Relaxed structures: BaSnO3/Ba0.5Pb0.5SnO3 on YInO3(001)

Each layer is strained to the substrate's lattice, and an alloy is one ordered cell. In a superlattice, the layers' middles were held while the interfaces relaxed.

Bulk BaSnO3, strained in its (001) plane, started from a⁻a⁻c⁺ tilts (BaSnO3), relaxed in r2SCAN:
{"group": "P4/mbm", "cell": {"a": 5.676, "c": 4.212}, "sites": [["Ba", "2c", 0, 0.5, 0.5], ["O", "2b", 0, 0, 0.5], ["O", "4g", 0.2498, 0.2502, 0], ["Sn", "2a", 0, 0, 0]]}

Bulk BaSnO3, strained in its (001) plane, started from a⁻a⁻c⁻ tilts (BaSnO3), relaxed in r2SCAN:
{"group": "I4/mcm", "cell": {"a": 5.676, "c": 8.445}, "sites": [["Ba", "4b", 0, 0.5, 0.25], ["O", "4a", 0, 0, 0.25], ["O", "8h", 0.2299, 0.2701, 0], ["Sn", "4c", 0, 0, 0]]}

A superlattice of the two layers (18 Ba, 72 O, 6 Pb and 24 Sn atoms), relaxed in r2SCAN:
120
Lattice="5.676 0 0 0 5.676 0 0 -0.0784 50.547" pbc="T T T"
Sn 2.838 2.833 0.001
Sn 5.67 5.666 0.002
O 4.419 4.084 0.067
O 0.038 0.123 2.103
Pb 0.109 2.724 2.119
O 2.687 2.792 2.104
Ba 2.847 5.656 2.076
O 1.622 1.2 4.242
O 4.482 1.63 4.189
Sn 2.84 2.823 4.199
O 1.197 4.021 4.211
O 4.044 4.453 4.151
Sn 5.673 5.659 4.199
Ba 2.824 -0.01 6.299
O 2.995 2.845 6.3
Pb 5.578 2.904 6.302
O 5.621 5.539 6.3
O 4.051 1.186 8.436
O 1.198 1.612 8.35
Sn 2.838 2.81 8.4
O 4.478 4.007 8.45
O 1.625 4.433 8.364
Sn 0 5.648 8.4
Pb 0.106 2.802 10.5
O 2.667 2.802 10.5
O 0.06 5.64 10.5
Ba 2.852 5.64 10.5
O 1.625 1.172 12.636
O 4.478 1.598 12.55
Sn 2.838 2.795 12.6
O 1.198 3.992 12.649
O 4.051 4.419 12.564
Sn 0 5.633 12.6
O 3.009 2.788 14.7
Pb 5.57 2.788 14.7
Ba 2.824 5.626 14.7
O 5.616 5.626 14.7
O 4.054 1.157 16.847
O 1.209 1.575 16.771
Sn 2.84 2.782 16.802
O 4.483 3.975 16.827
O 1.625 4.402 16.756
Sn 0.003 5.623 16.799
O 2.682 2.817 18.904
Pb 0.1 2.873 18.9
O 0.053 5.475 18.903
Ba 2.854 5.624 18.904
O 4.486 1.581 20.93
O 1.635 1.133 21.011
Sn 2.834 2.768 21.005
O 4.042 4.401 21.001
Sn 0 5.607 21.005
O 1.188 3.959 21.084
O 5.624 0.069 23.101
O 2.991 2.719 23.101
Pb 5.558 2.664 23.088
Ba 2.817 5.589 23.13
O 1.255 1.505 25.18
Sn 2.831 2.761 25.206
O 4.421 4.014 25.181
O 1.583 4.347 25.2
Sn 5.671 5.596 25.204
O 4.096 1.184 25.265
O 2.824 2.773 27.319
Ba 5.669 2.76 27.314
O 0.009 5.585 27.319
Ba 2.834 5.601 27.338
O 1.533 1.224 29.434
O 4.37 1.457 29.425
Sn 2.834 2.761 29.433
O 1.298 4.061 29.444
O 4.137 4.296 29.435
Sn 5.673 5.597 29.433
O 2.839 2.758 31.545
Ba 5.674 2.759 31.545
Ba 2.836 5.598 31.547
O 5.672 5.6 31.545
O 4.143 1.227 33.656
O 1.305 1.455 33.656
Sn 2.838 2.76 33.656
O 4.371 4.065 33.656
O 1.533 4.293 33.656
Sn 0 5.598 33.656
Ba 0 2.76 35.768
O 2.838 2.76 35.768
O 0 5.598 35.768
Ba 2.838 5.598 35.768
O 1.533 1.227 37.879
O 4.371 1.455 37.879
Sn 2.838 2.76 37.879
O 1.305 4.065 37.879
O 4.143 4.293 37.879
Sn 0 5.598 37.879
Ba 0 2.76 39.99
O 2.838 2.76 39.99
O 0 5.598 39.99
Ba 2.838 5.598 39.99
O 4.139 1.224 42.101
O 1.3 1.457 42.099
Sn 2.836 2.759 42.101
O 4.371 4.063 42.103
O 1.533 4.295 42.1
Sn 5.674 5.598 42.101
O 2.831 2.757 44.211
Ba 5.672 2.759 44.212
O 0 5.6 44.211
Ba 2.834 5.598 44.209
O 1.527 1.226 46.33
O 4.367 1.455 46.319
Sn 2.833 2.76 46.322
O 1.298 4.062 46.322
O 4.134 4.295 46.31
Sn 5.669 5.596 46.322
O 2.845 2.766 48.435
Ba 5.669 2.76 48.439
Ba 2.829 5.599 48.414
O 5.657 5.582 48.435
O 4.078 1.164 50.522
O 1.233 1.514 50.537
O 1.583 4.344 50.517
